Relaxed crystal structures

Ca5Au2Cd (I4/mcm), relaxed in r2SCAN+rVV10:
{"group": "I4/mcm", "cell": {"a": 7.995, "c": 14.44}, "sites": [["Ca", "4c", 0, 0, 0], ["Ca", "16l", 0.1654, 0.6654, 0.1398], ["Au", "8h", 0.3694, 0.8694, 0], ["Cd", "4a", 0, 0, 0.25]]}

CaAu4Cd2 (I4/mmm), relaxed in r2SCAN+rVV10:
{"group": "I4/mmm", "cell": {"a": 7.105, "c": 5.528}, "sites": [["Ca", "2a", 0, 0, 0], ["Au", "8h", 0.3029, 0.3029, 0], ["Cd", "4d", 0, 0.5, 0.25]]}

La2Au2Cd (P4/mbm), relaxed in r2SCAN+rVV10:
{"group": "P4/mbm", "cell": {"a": 8.135, "c": 3.957}, "sites": [["La", "4h", 0.1732, 0.6732, 0.5], ["Au", "4g", 0.3724, 0.8724, 0], ["Cd", "2a", 0, 0, 0]]}

Ti2Au3Cd2 (I4/mmm), relaxed in r2SCAN+rVV10:
{"group": "I4/mmm", "cell": {"a": 3.201, "c": 24.203}, "sites": [["Au", "2a", 0, 0, 0], ["Cd", "4e", 0, 0, 0.4245], ["Au", "4e", 0, 0, 0.1525], ["Ti", "4e", 0, 0, 0.2845]]}

Nb2Au3Cd2 (I4/mmm), relaxed in r2SCAN+rVV10:
{"group": "I4/mmm", "cell": {"a": 3.406, "c": 22.079}, "sites": [["Au", "2a", 0, 0, 0], ["Cd", "4e", 0, 0, 0.427], ["Au", "4e", 0, 0, 0.1461], ["Nb", "4e", 0, 0, 0.2812]]}

Ti2Au2Cd5 (I4/mmm), relaxed in r2SCAN+rVV10:
{"group": "I4/mmm", "cell": {"a": 3.179, "c": 33.914}, "sites": [["Cd", "2a", 0, 0, 0], ["Cd", "4e", 0, 0, 0.4382], ["Cd", "4e", 0, 0, 0.1241], ["Au", "4e", 0, 0, 0.3205], ["Ti", "4e", 0, 0, 0.225]]}

Ti2Au2Cd9 (I4/mmm), relaxed in r2SCAN+rVV10:
{"group": "I4/mmm", "cell": {"a": 3.149, "c": 51.801}, "sites": [["Cd", "2a", 0, 0, 0], ["Cd", "4e", 0, 0, 0.4581], ["Cd", "4e", 0, 0, 0.0836], ["Cd", "4e", 0, 0, 0.3749], ["Cd", "4e", 0, 0, 0.1662], ["Au", "4e", 0, 0, 0.2969], ["Ti", "4e", 0, 0, 0.2334]]}

Ti4Au3Cd5 (P4/mmm), relaxed in r2SCAN+rVV10:
{"group": "P4/mmm", "cell": {"a": 3.143, "c": 22.407}, "sites": [["Au", "1a", 0, 0, 0], ["Ti", "2h", 0.5, 0.5, 0.077], ["Ti", "2g", 0, 0, 0.1531], ["Au", "2h", 0.5, 0.5, 0.2236], ["Cd", "2g", 0, 0, 0.3096], ["Cd", "2h", 0.5, 0.5, 0.4052], ["Cd", "1b", 0, 0, 0.5]]}

TiAuCd6 (P4/nmm), relaxed in r2SCAN+rVV10:
{"group": "P4/nmm", "origin": 2, "cell": {"a": 3.139, "c": 32.521}, "sites": [["Ti", "2c", 0.25, 0.25, 0.0265], ["Au", "2c", 0.25, 0.25, 0.9247], ["Cd", "2c", 0.25, 0.25, 0.1345], ["Cd", "2c", 0.25, 0.25, 0.7996], ["Cd", "2c", 0.25, 0.25, 0.2665], ["Cd", "2c", 0.25, 0.25, 0.6672], ["Cd", "2c", 0.25, 0.25, 0.3994], ["Cd", "2c", 0.25, 0.25, 0.5335]]}

Ti2Au2Cd5 (I4/mmm), relaxed in PBE:
{"group": "I4/mmm", "cell": {"a": 3.238, "c": 34.508}, "sites": [["Cd", "2a", 0, 0, 0], ["Cd", "4e", 0, 0, 0.4373], ["Cd", "4e", 0, 0, 0.1259], ["Au", "4e", 0, 0, 0.3187], ["Ti", "4e", 0, 0, 0.2257]]}

TiAuCd3 (P4/nmm), relaxed in r2SCAN+rVV10:
{"group": "P4/nmm", "origin": 2, "cell": {"a": 3.169, "c": 19.194}, "sites": [["Ti", "2c", 0.25, 0.25, 0.0442], ["Au", "2c", 0.25, 0.25, 0.8751], ["Cd", "2c", 0.25, 0.25, 0.2238], ["Cd", "2c", 0.25, 0.25, 0.6659], ["Cd", "2c", 0.25, 0.25, 0.4447]]}
